Relaxed structures: F-43m GaAs(111)A on P-3m1 BaMg2Sb2(0001)

4 cells of GaAs(111)A on 3 of BaMg2Sb2(0001), with [1-10] along [1-100]; the film is strained by +3.5% and +3.5% in the plane and −1.4% along its normal. The learned potential PET-MAD placed the film on the substrate, for up to three pairs of terminations. DFT then relaxed up to 6 Å on each side of the interface, with the rest of the substrate held and the rest of the film rigid, and the same atoms of each slab alone.

The interface (28 As, 9 Ba, 28 Ga, 18 Mg and 18 Sb atoms), relaxed in r2SCAN+rVV10:
101
Lattice="0 8.2721 0 -7.1638 -4.136 0 0 0 60.48" pbc="T T F"
Mg -4.78 -2.755 7.758
Mg -2.392 1.381 7.758
Mg -0.004 5.517 7.758
Sb -2.39 -1.378 8.292
Sb -4.778 2.758 8.292
Sb -0.002 2.758 8.292
Ba -7.162 -4.133 10.596
Ba -4.774 0.003 10.596
Ba -2.387 4.139 10.596
Sb -4.776 -2.757 12.779
Sb -2.388 1.379 12.779
Sb 0 5.515 12.779
Mg -2.388 -1.379 13.656
Mg -4.776 2.757 13.656
Mg 0 2.757 13.656
Mg -4.776 -2.757 15.674
Mg -2.388 1.379 15.674
Mg 0 5.515 15.674
Sb -2.388 -1.379 16.552
Sb -4.776 2.757 16.552
Sb 0 2.757 16.552
Ba -4.776 0 18.74
Ba 0 0 18.74
Ba -2.388 4.136 18.74
Sb -4.776 -2.757 20.928
Sb -2.388 1.379 20.928
Sb 0 5.515 20.928
Mg -2.388 -1.379 21.805
Mg -4.776 2.757 21.805
Mg 0 2.757 21.805
Mg -4.776 -2.757 23.823
Mg -2.388 1.379 23.823
Mg 0 5.515 23.823
Sb -2.388 -1.379 24.701
Sb -4.776 2.757 24.701
Sb 0 2.757 24.701
Ba -7.157 -4.103 26.867
Ba -4.805 -0.018 26.865
Ba -2.355 4.116 26.869
Sb -2.424 1.371 29.049
Sb -4.746 5.484 29.048
Sb -7.141 1.413 29.051
Mg -4.77 2.757 29.644
Mg -2.38 6.888 29.667
Mg -0.006 2.778 30.74
Ga -3.32 0.756 31.69
Ga -3.777 5.027 31.7
Ga -0.073 6.65 31.709
As -4.877 -1.135 32.286
As -0.942 0.671 32.283
As -1.367 4.641 32.288
As -4.776 2.757 32.377
Ga -4.762 -1.262 34.737
Ga -1.108 0.625 34.734
Ga -1.308 4.795 34.739
Ga -4.775 2.758 34.886
As -5.913 -3.391 35.538
As -2.395 -1.371 35.536
As -6.054 0.714 35.537
As -2.372 2.683 35.539
Ga -5.982 0.679 37.992
Ga -2.401 2.747 37.992
Ga -5.982 4.815 37.992
Ga -2.401 6.883 37.992
As -3.595 0.681 38.76
As -0.013 2.749 38.76
As -3.595 4.817 38.76
As -0.013 6.885 38.76
Ga -3.595 0.679 41.208
Ga -0.013 2.747 41.208
Ga -3.595 4.815 41.208
Ga -0.013 6.883 41.208
As -4.788 -1.387 41.976
As -1.207 0.681 41.976
As -4.788 2.749 41.976
As -1.207 4.817 41.976
Ga -4.788 -1.389 44.424
Ga -1.207 0.679 44.424
Ga -4.788 2.747 44.424
Ga -1.207 4.815 44.424
As -5.982 0.681 45.192
As -2.401 2.749 45.192
As -5.982 4.817 45.192
As -2.401 6.885 45.192
Ga -5.982 0.679 47.64
Ga -2.401 2.747 47.64
Ga -5.982 4.815 47.64
Ga -2.401 6.883 47.64
As -0.014 2.753 48.336
As -3.588 4.815 48.336
As -0.014 6.879 48.336
As -3.594 0.681 48.596
Ga -0.091 2.893 50.76
Ga -3.423 4.817 50.76
Ga -0.09 6.737 50.762
Ga -3.595 0.689 51.213
As -4.857 -1.514 51.592
As -1.047 0.676 51.592
As -4.861 2.885 51.596
As -1.202 4.815 51.83
Ga -5.981 -3.449 52.761

The strained slab of F-43m GaAs(111)A alone (28 As and 28 Ga atoms), relaxed in r2SCAN+rVV10:
56
Lattice="0 8.2721 0 -7.1638 -4.136 0 0 0 33.6" pbc="T T F"
Ga -3.476 0.539 6.526
Ga -3.485 4.997 6.527
Ga -0.184 6.911 6.526
As -4.987 -1.375 6.569
As -1.066 0.912 6.564
As -4.773 2.763 6.625
As -1.088 4.646 6.567
Ga -4.769 -1.364 9.06
Ga -1.183 0.708 9.056
Ga -4.768 2.77 9.126
Ga -1.186 4.838 9.059
As -5.964 -3.427 9.872
As -2.379 -1.364 9.873
As -5.966 0.697 9.871
As -2.374 2.772 9.871
Ga -5.962 -3.435 12.324
Ga -2.38 -1.367 12.324
Ga -5.962 0.701 12.324
Ga -2.38 2.769 12.324
As -7.156 -1.365 13.092
As -3.574 0.703 13.092
As -7.156 2.771 13.092
As -3.574 4.839 13.092
Ga -7.156 -1.367 15.54
Ga -3.574 0.701 15.54
Ga -7.156 2.769 15.54
Ga -3.574 4.837 15.54
As -4.768 -1.365 16.308
As -1.186 0.703 16.308
As -4.768 2.771 16.308
As -1.186 4.839 16.308
Ga -4.768 -1.367 18.755
Ga -1.186 0.701 18.755
Ga -4.768 2.769 18.755
Ga -1.186 4.838 18.755
As -5.962 -3.433 19.523
As -2.38 -1.365 19.523
As -5.962 0.703 19.523
As -2.38 2.771 19.523
Ga -5.962 -3.435 21.971
Ga -2.38 -1.367 21.971
Ga -5.962 0.701 21.971
Ga -2.38 2.769 21.971
As -7.158 -1.361 22.667
As -7.157 2.765 22.668
As -3.568 4.838 22.667
As -3.574 0.703 22.927
Ga -0.071 2.915 25.091
Ga -3.403 4.839 25.092
Ga -0.069 6.76 25.093
Ga -3.574 0.711 25.544
As -4.837 -1.492 25.923
As -1.027 0.698 25.923
As -4.841 2.908 25.927
As -1.181 4.837 26.161
Ga -5.96 -3.427 27.092

The interface (28 As, 9 Ba, 28 Ga, 18 Mg and 18 Sb atoms), relaxed in r2SCAN+rVV10:
101
Lattice="0 8.2721 0 -7.1638 -4.136 0 0 0 60.48" pbc="T T F"
Mg -4.78 -2.755 7.717
Mg -2.392 1.381 7.717
Mg -0.004 5.517 7.717
Sb -2.39 -1.378 8.25
Sb -4.778 2.758 8.25
Sb -0.002 2.758 8.25
Ba -7.162 -4.133 10.555
Ba -4.774 0.003 10.555
Ba -2.387 4.139 10.555
Sb -4.776 -2.757 12.737
Sb -2.388 1.379 12.737
Sb 0 5.515 12.737
Mg -2.388 -1.379 13.615
Mg -4.776 2.757 13.615
Mg 0 2.757 13.615
Mg -4.776 -2.757 15.633
Mg -2.388 1.379 15.633
Mg 0 5.515 15.633
Sb -2.388 -1.379 16.51
Sb -4.776 2.757 16.51
Sb 0 2.757 16.51
Ba -4.776 0 18.698
Ba 0 0 18.698
Ba -2.388 4.136 18.698
Sb -4.776 -2.757 20.886
Sb -2.388 1.379 20.886
Sb 0 5.515 20.886
Mg -2.388 -1.379 21.764
Mg -4.776 2.757 21.764
Mg 0 2.757 21.764
Mg -4.776 -2.757 23.782
Mg -2.388 1.379 23.782
Mg 0 5.515 23.782
Sb -2.388 -1.379 24.659
Sb -4.776 2.757 24.659
Sb 0 2.757 24.659
Ba -4.727 0.088 26.729
Ba -2.406 4.117 26.801
Ba -0.111 8.112 27.048
Sb -4.905 -2.637 28.556
Sb -2.245 1.45 29.389
Sb -6.014 1.732 29.592
Mg -6.966 -1.073 29.766
As -1.502 5.469 29.764
Mg -3.485 -0.954 30.152
Mg -3.783 3.687 30.196
Ga -5.75 -1.25 32.06
Ga -2.041 0.986 32.135
Ga -5.804 2.727 32.218
Ga -1.938 5.14 32.243
As -3.311 3.005 32.941
As -6.86 -3.356 32.967
As -3.308 -1.133 32.961
As -6.868 0.75 33.202
Ga -6.964 -3.254 35.426
Ga -3.372 -1.149 35.463
Ga -3.38 3 35.459
Ga -6.973 0.925 35.575
As -4.577 0.91 36.238
As -0.995 2.978 36.238
As -4.577 5.046 36.238
As -0.995 7.114 36.238
Ga -4.577 0.909 38.686
Ga -0.995 2.977 38.686
Ga -4.577 5.045 38.686
Ga -0.995 7.113 38.686
As -5.771 -1.158 39.454
As -2.189 0.91 39.454
As -5.771 2.978 39.454
As -2.189 5.046 39.454
Ga -5.77 -1.159 41.902
Ga -2.188 0.909 41.902
Ga -5.77 2.977 41.902
Ga -2.188 5.045 41.902
As -6.965 -3.226 42.67
As -3.383 -1.158 42.67
As -6.965 0.91 42.67
As -3.383 2.978 42.67
Ga -6.964 -3.227 45.118
Ga -3.382 -1.159 45.118
Ga -6.964 0.909 45.118
Ga -3.382 2.977 45.118
As -4.577 0.91 45.886
As -0.995 2.978 45.886
As -4.577 5.046 45.886
As -0.995 7.114 45.886
Ga -4.589 0.897 48.349
Ga -0.974 2.982 48.348
Ga -4.589 5.067 48.349
Ga -0.995 7.118 48.338
As -5.77 -1.155 49.097
As -2.199 0.934 49.124
As -5.749 2.982 49.126
As -2.199 5.031 49.12
Ga -1.921 0.455 51.52
Ga -6.301 2.98 51.523
Ga -1.92 5.508 51.518
Ga -5.769 -1.155 51.55
As -6.946 -3.192 52.575
As -3.414 -1.155 52.573
As -6.944 0.879 52.578

The strained slab of F-43m GaAs(111)A alone (28 As and 28 Ga atoms), relaxed in r2SCAN+rVV10:
56
Lattice="0 8.2721 0 -7.1638 -4.136 0 0 0 35.84" pbc="T T F"
As -4.346 5.311 6.836
Ga -5.405 -1.154 8.388
Ga -5.39 3.503 8.38
Ga -2.254 5.298 8.39
As -6.737 1.169 8.875
Ga -1.971 1.153 9.313
As -6.757 -2.972 9.452
As -3.16 -0.906 9.468
As -3.15 3.218 9.453
Ga -6.74 1.164 11.547
Ga -6.762 -2.974 11.887
Ga -3.145 -0.884 11.898
Ga -3.147 3.211 11.888
As -4.353 1.161 12.579
As -0.771 3.229 12.579
As -4.353 5.297 12.579
As -0.771 7.365 12.579
Ga -4.353 1.16 15.027
Ga -0.771 3.228 15.027
Ga -4.353 5.296 15.027
Ga -0.771 7.364 15.027
As -5.547 -0.907 15.794
As -1.965 1.161 15.794
As -5.547 3.229 15.794
As -1.965 5.297 15.794
Ga -5.546 -0.908 18.242
Ga -1.965 1.16 18.242
Ga -5.546 3.228 18.242
Ga -1.965 5.296 18.242
As -6.741 -2.975 19.01
As -3.159 -0.907 19.01
As -6.741 1.161 19.01
As -3.159 3.229 19.01
Ga -6.74 -2.976 21.458
Ga -3.159 -0.908 21.458
Ga -6.74 1.16 21.458
Ga -3.159 3.228 21.458
As -4.353 1.161 22.226
As -0.771 3.229 22.226
As -4.353 5.297 22.226
As -0.771 7.365 22.226
Ga -4.365 1.148 24.69
Ga -0.75 3.233 24.688
Ga -4.365 5.318 24.69
Ga -0.771 7.369 24.678
As -5.546 -0.904 25.437
As -1.975 1.185 25.464
As -5.526 3.233 25.466
As -1.975 5.282 25.461
Ga -5.545 -0.904 27.89
Ga -1.697 0.706 27.86
Ga -6.077 3.231 27.864
Ga -1.696 5.758 27.859
As -6.722 -2.941 28.915
As -3.191 -0.904 28.913
As -6.72 1.13 28.919
